Relaxed surfaces of Pd2Pt8Zn (C2/m)

Miller indices refer to the conventional cell with roughly a = 14.3 Å, b = 3.9 Å, c = 6.2 Å, beta = 105.2°. A slab's termination, or an adsorbate's site, needn't be the most stable one. Unless it was free, the lattice is the bulk crystal's, which may come from another functional.

A (51-1) slab (8 Pd, 32 Pt and 4 Zn atoms), relaxed in RPBE:
44
Lattice="7.4388 0 0 0.5806 10.1135 0 0 0 21.2259" pbc="T T F"
Pd 1.032 3.107 7.1
Zn 2.685 7.674 7.065
Pt 1.549 0.261 7.187
Pt 6.387 1.206 7.235
Pd 3.717 2.15 7.185
Pt 5.798 4.027 7.246
Pt 3.181 4.984 7.196
Pt 0.573 5.862 7.179
Pt 5.344 6.775 7.201
Pt 7.443 8.617 7.152
Pt 4.78 9.469 7.159
Pt 2.081 1.805 9.44
Pt 1.133 7.389 9.392
Pt 3.252 9.195 9.447
Zn 0.586 10.107 9.437
Pt 4.78 0.931 9.516
Pt 6.893 2.728 9.492
Pd 1.6 4.554 9.488
Pd 6.398 5.551 9.493
Pt 3.729 6.442 9.477
Pt 5.952 8.314 9.485
Pt 4.271 3.67 9.562
Pt 0.557 1.509 11.71
Pt 7.404 4.24 11.741
Pt 2.189 6.111 11.749
Pd 6.958 7.002 11.733
Pd 4.317 7.999 11.738
Pt 1.647 8.883 11.664
Pt 6.463 9.825 11.734
Pt 3.256 0.635 11.786
Zn 5.332 2.446 11.789
Pt 2.666 3.358 11.779
Pt 4.785 5.164 11.834
Pd 1.62 0.29 14.041
Pt 6.388 1.234 13.991
Pt 3.788 2.179 14.039
Pt 0.574 5.778 14.025
Pt 5.344 6.691 14.047
Pt 2.737 7.569 14.03
Pt 7.559 8.526 13.98
Pt 1.138 3.084 14.067
Pt 5.913 3.936 14.074
Pd 4.885 9.446 14.126
Zn 3.232 4.879 14.161

A (51-1) slab with H added as an adsorbate (1 H, 8 Pd, 32 Pt and 4 Zn atoms), relaxed in RPBE with the first 22 atoms held:
45
Lattice="7.4388 0 0 0.5806 10.1135 0 0 0 21.2259" pbc="T T F"
Zn 2.685 7.674 5.815
Pt 1.549 0.261 5.937
Pd 3.717 2.15 5.935
Pd 1.032 3.107 5.85
Pt 3.181 4.984 5.946
Pt 0.573 5.862 5.929
Pt 7.443 8.617 5.902
Pt 4.78 9.469 5.909
Pt 6.387 1.206 5.985
Pt 5.798 4.027 5.996
Pt 5.344 6.775 5.951
Pt 1.133 7.389 8.142
Pt 2.081 1.805 8.19
Pt 6.893 2.728 8.242
Pd 1.6 4.554 8.238
Pd 6.398 5.551 8.243
Pt 3.729 6.442 8.227
Pt 5.952 8.314 8.235
Pt 3.252 9.195 8.197
Zn 0.586 10.107 8.187
Pt 4.78 0.931 8.266
Pt 4.271 3.67 8.312
Pt 1.647 8.892 10.418
Pt 3.256 0.65 10.538
Pt 0.566 1.514 10.466
Zn 5.339 2.454 10.535
Pt 2.67 3.373 10.526
Pt 7.414 4.251 10.489
Pt 2.198 6.132 10.504
Pd 6.96 7.014 10.478
Pd 4.315 8.009 10.504
Pt 6.458 9.83 10.487
Pt 4.789 5.173 10.586
Pt 6.396 1.258 12.741
Pt 7.54 8.547 12.733
Pd 1.624 0.332 12.822
Pt 3.799 2.221 12.789
Pt 1.142 3.105 12.816
Pt 5.923 3.953 12.823
Pt 0.596 5.803 12.767
Pt 5.381 6.693 12.8
Pt 2.737 7.592 12.827
Zn 3.243 4.902 12.906
Pd 4.916 9.493 12.912
H 3.306 8.944 13.721

A (112) slab (8 Pd, 32 Pt and 4 Zn atoms), relaxed in RPBE:
44
Lattice="7.4504 0 0 -0.4973 10.0992 0 0 0 21.2805" pbc="T T F"
Zn 6.405 3.046 7.121
Pd 2.126 6.702 7.141
Pt 1.073 1.231 7.203
Pt 3.762 2.153 7.217
Pt 1.627 3.937 7.244
Pt 4.317 4.887 7.216
Pt 6.916 5.801 7.215
Pt 4.856 7.599 7.247
Pt 0.019 8.57 7.183
Pd 2.723 9.491 7.192
Pt 5.865 0.299 7.259
Pt 6.932 1.559 9.448
Pd 2.184 2.399 9.546
Pt 4.815 3.344 9.494
Pt -0.007 4.274 9.45
Pt 2.715 5.189 9.489
Zn 5.354 6.095 9.468
Pt 0.561 7 9.499
Pt 3.25 7.926 9.508
Pd 1.068 9.755 9.494
Pt 4.264 0.534 9.565
Pt 5.878 8.832 9.561
Pd 0.517 2.724 11.735
Pt 5.888 4.589 11.715
Pt 3.777 6.391 11.719
Pt 2.709 0.85 11.83
Pt 5.336 1.78 11.787
Pt 3.22 3.565 11.832
Pd 1.136 5.468 11.787
Pt 6.404 7.298 11.772
Pt 1.643 8.224 11.782
Zn 4.3 9.128 11.812
Pt 6.94 10.034 11.792
Pt 1.074 1.187 14.037
Pt 4.287 4.825 14.022
Pt 4.798 7.624 14.033
Pt 5.834 0.237 14.064
Pt 6.39 2.971 14.063
Pt 1.628 3.893 14.078
Pd 6.932 5.732 14.088
Pt 2.185 6.653 14.098
Pd 0.078 8.521 14.139
Pt 2.738 9.422 14.066
Zn 3.746 2.078 14.16

A (112) slab with H added as an adsorbate (1 H, 8 Pd, 32 Pt and 4 Zn atoms), relaxed in RPBE with the first 22 atoms held:
45
Lattice="7.4504 0 0 -0.4973 10.0992 0 0 0 21.2805" pbc="T T F"
Zn 6.405 3.046 5.871
Pd 2.126 6.702 5.891
Pt 0.019 8.57 5.933
Pd 2.723 9.491 5.942
Pt 5.865 0.299 6.009
Pt 1.073 1.231 5.953
Pt 3.762 2.153 5.967
Pt 1.627 3.937 5.994
Pt 4.317 4.887 5.966
Pt 6.916 5.801 5.965
Pt 4.856 7.599 5.997
Pt 6.932 1.559 8.198
Pt 4.815 3.344 8.244
Pt -0.007 4.274 8.2
Pt 2.715 5.189 8.239
Zn 5.354 6.095 8.218
Pt 0.561 7 8.249
Pd 1.068 9.755 8.244
Pt 4.264 0.534 8.315
Pd 2.184 2.399 8.296
Pt 3.25 7.926 8.258
Pt 5.878 8.832 8.311
Pt 5.345 1.783 10.53
Pd 0.522 2.724 10.484
Pt 5.892 4.592 10.473
Pd 1.136 5.474 10.55
Pt 3.767 6.395 10.481
Pt 6.403 7.295 10.524
Pt 1.646 8.227 10.535
Pt 6.945 10.023 10.548
Pt 2.713 0.853 10.576
Pt 3.221 3.57 10.576
Zn 4.304 9.128 10.558
Pt 5.841 0.238 12.812
Pt 1.079 1.179 12.785
Pt 6.401 2.967 12.811
Pt 1.645 3.86 12.829
Pt 4.298 4.821 12.771
Pt 4.798 7.63 12.788
Pt 2.755 9.449 12.812
Zn 3.76 2.082 12.903
Pd 6.92 5.716 12.88
Pt 2.22 6.647 12.892
Pd 0.068 8.533 12.92
H 0.754 6.946 13.739

A (112) slab with H added as an adsorbate (1 H, 8 Pd, 32 Pt and 4 Zn atoms), relaxed in RPBE with the first 22 atoms held:
45
Lattice="7.4504 0 0 -0.4973 10.0992 0 0 0 21.2805" pbc="T T F"
Zn 6.405 3.046 5.871
Pd 2.126 6.702 5.891
Pt 0.019 8.57 5.933
Pd 2.723 9.491 5.942
Pt 5.865 0.299 6.009
Pt 1.073 1.231 5.953
Pt 3.762 2.153 5.967
Pt 1.627 3.937 5.994
Pt 4.317 4.887 5.966
Pt 6.916 5.801 5.965
Pt 4.856 7.599 5.997
Pt 6.932 1.559 8.198
Pt 4.815 3.344 8.244
Pt -0.007 4.274 8.2
Pt 2.715 5.189 8.239
Zn 5.354 6.095 8.218
Pt 0.561 7 8.249
Pd 1.068 9.755 8.244
Pt 4.264 0.534 8.315
Pd 2.184 2.399 8.296
Pt 3.25 7.926 8.258
Pt 5.878 8.832 8.311
Pt 5.345 1.781 10.527
Pd 0.524 2.725 10.485
Pt 5.89 4.588 10.465
Pd 1.143 5.472 10.548
Pt 3.769 6.388 10.493
Pt 6.407 7.291 10.521
Pt 1.653 8.215 10.532
Pt 6.946 10.024 10.54
Pt 2.715 0.846 10.577
Pt 3.219 3.562 10.577
Zn 4.304 9.122 10.555
Pt 5.835 0.223 12.805
Pt 1.075 1.172 12.781
Pt 6.392 2.955 12.814
Pt 1.634 3.866 12.828
Pt 4.306 4.809 12.771
Pd 6.935 5.711 12.842
Pt 4.815 7.611 12.78
Pt 2.741 9.411 12.802
Zn 3.754 2.065 12.896
Pt 2.192 6.63 12.947
Pd 0.08 8.512 12.882
H 2.048 6.59 14.496

A (112) slab with H added as an adsorbate (1 H, 8 Pd, 32 Pt and 4 Zn atoms), relaxed in RPBE with the first 22 atoms held:
45
Lattice="7.4504 0 0 -0.4973 10.0992 0 0 0 21.2805" pbc="T T F"
Zn 6.405 3.046 5.871
Pd 2.126 6.702 5.891
Pt 0.019 8.57 5.933
Pd 2.723 9.491 5.942
Pt 5.865 0.299 6.009
Pt 1.073 1.231 5.953
Pt 3.762 2.153 5.967
Pt 1.627 3.937 5.994
Pt 4.317 4.887 5.966
Pt 6.916 5.801 5.965
Pt 4.856 7.599 5.997
Pt 6.932 1.559 8.198
Pt 4.815 3.344 8.244
Pt -0.007 4.274 8.2
Pt 2.715 5.189 8.239
Zn 5.354 6.095 8.218
Pt 0.561 7 8.249
Pd 1.068 9.755 8.244
Pt 4.264 0.534 8.315
Pd 2.184 2.399 8.296
Pt 3.25 7.926 8.258
Pt 5.878 8.832 8.311
Pt 5.349 1.767 10.534
Pd 0.526 2.719 10.487
Pt 5.895 4.583 10.464
Pd 1.14 5.469 10.532
Pt 3.784 6.39 10.476
Pt 6.406 7.295 10.53
Pt 1.642 8.221 10.535
Pt 2.719 0.845 10.578
Pt 3.23 3.563 10.575
Zn 4.313 9.118 10.595
Pt 6.942 10.026 10.555
Pt 1.105 1.189 12.79
Pt 6.394 2.956 12.809
Pt 1.642 3.882 12.822
Pt 4.298 4.819 12.772
Pd 6.944 5.696 12.839
Pt 2.188 6.633 12.849
Pt 2.726 9.414 12.822
Pt 5.84 0.261 12.874
Zn 3.757 2.072 12.905
Pt 4.792 7.569 12.852
Pd 0.113 8.495 12.922
H 5.718 8.808 13.741
